Relaxed structures: Sn(100) on W-ended WC(0001) (tungsten carbide structure)

The metal film is strained to fit the substrate, and the learned potential PET-MAD placed it. DFT then relaxed the substrate's upper half and the film's two nearest planes, with the rest of the film rigid.

The strained film alone (40 Sn atoms), relaxed in r2SCAN+rVV10:
40
Lattice="-2.9067 5.0345 0 -13.0801 -7.5518 0 0 0 29.2862" pbc="T T F"
Sn -13.275 -6.705 14.837
Sn -10.616 -5.278 14.835
Sn -8.034 -3.659 14.798
Sn -7.325 0.095 14.808
Sn -4.655 1.535 14.835
Sn -2.069 3.12 14.826
Sn -12.49 -3.014 14.863
Sn -5.415 -2.155 14.858
Sn -9.946 -1.401 14.867
Sn -2.75 -0.732 14.862
Sn -7.902 -3.569 17.747
Sn -13.147 -6.574 17.78
Sn -10.556 -5.024 17.767
Sn -12.745 -2.929 17.788
Sn -5.279 -2.055 17.789
Sn -10.102 -1.478 17.797
Sn -2.701 -0.489 17.791
Sn -7.474 0.029 17.758
Sn -4.887 1.603 17.769
Sn -2.249 3.075 17.77
Sn -13.177 -6.607 20.817
Sn -10.561 -5.097 20.817
Sn -7.945 -3.587 20.817
Sn -12.669 -2.957 20.817
Sn -5.329 -2.076 20.817
Sn -10.053 -1.447 20.817
Sn -2.713 -0.566 20.817
Sn -7.437 0.063 20.817
Sn -4.821 1.574 20.817
Sn -2.205 3.084 20.817
Sn -12.523 -6.23 23.75
Sn -9.907 -4.719 23.75
Sn -13.323 -3.335 23.75
Sn -7.291 -3.209 23.75
Sn -10.707 -1.825 23.75
Sn -4.675 -1.699 23.75
Sn -8.091 -0.314 23.75
Sn -2.059 -0.188 23.75
Sn -5.475 1.196 23.75
Sn -2.859 2.707 23.75

The substrate's slab alone (36 C and 36 W atoms), relaxed in r2SCAN+rVV10:
72
Lattice="-2.9067 5.0345 0 -13.0801 -7.5518 0 0 0 29.2862" pbc="T T F"
C -11.633 -6.712 5.5
C -13.087 -4.195 5.5
C -10.18 -4.195 5.5
C -7.273 -4.195 5.5
C -11.633 -1.677 5.5
C -8.727 -1.677 5.5
C -5.82 -1.677 5.5
C -2.913 -1.677 5.5
C -7.273 0.84 5.5
C -4.367 0.84 5.5
C -1.46 0.84 5.5
C -2.913 3.357 5.5
W -11.63 -5.033 6.59
W -8.723 -5.033 6.59
W -13.083 -2.516 6.59
W -10.177 -2.516 6.59
W -7.27 -2.516 6.59
W -4.363 -2.516 6.59
W -8.723 0.001 6.59
W -5.817 0.001 6.59
W -2.91 0.001 6.59
W -0.003 0.001 6.59
W -4.363 2.518 6.59
W -1.456 2.518 6.59
C -11.627 -6.713 8.089
C -13.08 -4.196 8.089
C -10.173 -4.196 8.089
C -7.267 -4.196 8.089
C -11.627 -1.678 8.089
C -8.72 -1.678 8.089
C -5.813 -1.678 8.089
C -2.907 -1.678 8.089
C -7.267 0.839 8.089
C -4.36 0.839 8.089
C -1.453 0.839 8.089
C -2.907 3.356 8.089
W -11.628 -5.035 9.463
W -8.721 -5.035 9.463
W -13.081 -2.517 9.463
W -10.174 -2.517 9.463
W -7.268 -2.517 9.463
W -4.361 -2.517 9.463
W -8.721 0 9.463
W -5.814 0 9.463
W -2.908 0 9.463
W -0.001 0 9.463
W -4.361 2.517 9.463
W -1.454 2.517 9.463
C -11.628 -6.713 10.906
C -13.081 -4.196 10.906
C -10.175 -4.196 10.906
C -7.268 -4.196 10.906
C -11.628 -1.679 10.906
C -8.721 -1.678 10.906
C -5.814 -1.679 10.906
C -2.908 -1.679 10.906
C -7.268 0.839 10.906
C -4.361 0.839 10.906
C -1.454 0.839 10.906
C -2.908 3.356 10.906
W -11.628 -5.035 12.261
W -8.722 -5.035 12.261
W -13.082 -2.518 12.261
W -10.175 -2.518 12.261
W -7.268 -2.518 12.261
W -4.362 -2.518 12.261
W -8.722 -0.001 12.261
W -5.815 -0.001 12.261
W -2.908 -0.001 12.261
W -0.002 -0.001 12.261
W -4.362 2.517 12.261
W -1.455 2.517 12.261

The strained film alone (40 Sn atoms), relaxed in r2SCAN+rVV10:
40
Lattice="-2.9067 5.0345 0 -13.0801 -7.5518 0 0 0 29.2862" pbc="T T F"
Sn -13.197 -6.372 14.603
Sn -10.581 -4.861 14.603
Sn -14.869 -3.981 14.593
Sn -7.965 -3.351 14.603
Sn -12.254 -2.471 14.593
Sn -5.349 -1.841 14.603
Sn -9.637 -0.96 14.593
Sn -2.733 -0.33 14.603
Sn -7.021 0.55 14.593
Sn -4.405 2.06 14.593
Sn -12.28 -5.842 17.419
Sn -9.664 -4.332 17.419
Sn -13.142 -2.983 17.417
Sn -7.048 -2.821 17.419
Sn -10.526 -1.473 17.417
Sn -4.432 -1.311 17.419
Sn -7.91 0.037 17.417
Sn -1.816 0.199 17.419
Sn -5.293 1.548 17.417
Sn -2.677 3.058 17.417
Sn -12.971 -6.244 20.424
Sn -10.355 -4.733 20.424
Sn -7.739 -3.223 20.424
Sn -12.463 -2.594 20.424
Sn -5.123 -1.713 20.424
Sn -9.847 -1.083 20.424
Sn -2.507 -0.202 20.424
Sn -7.231 0.427 20.424
Sn -4.615 1.938 20.424
Sn -1.999 3.448 20.424
Sn -12.318 -5.866 23.358
Sn -9.702 -4.356 23.358
Sn -13.117 -2.971 23.358
Sn -7.086 -2.845 23.358
Sn -10.501 -1.461 23.358
Sn -4.469 -1.335 23.358
Sn -7.885 0.05 23.358
Sn -1.853 0.175 23.358
Sn -5.269 1.56 23.358
Sn -2.653 3.07 23.358
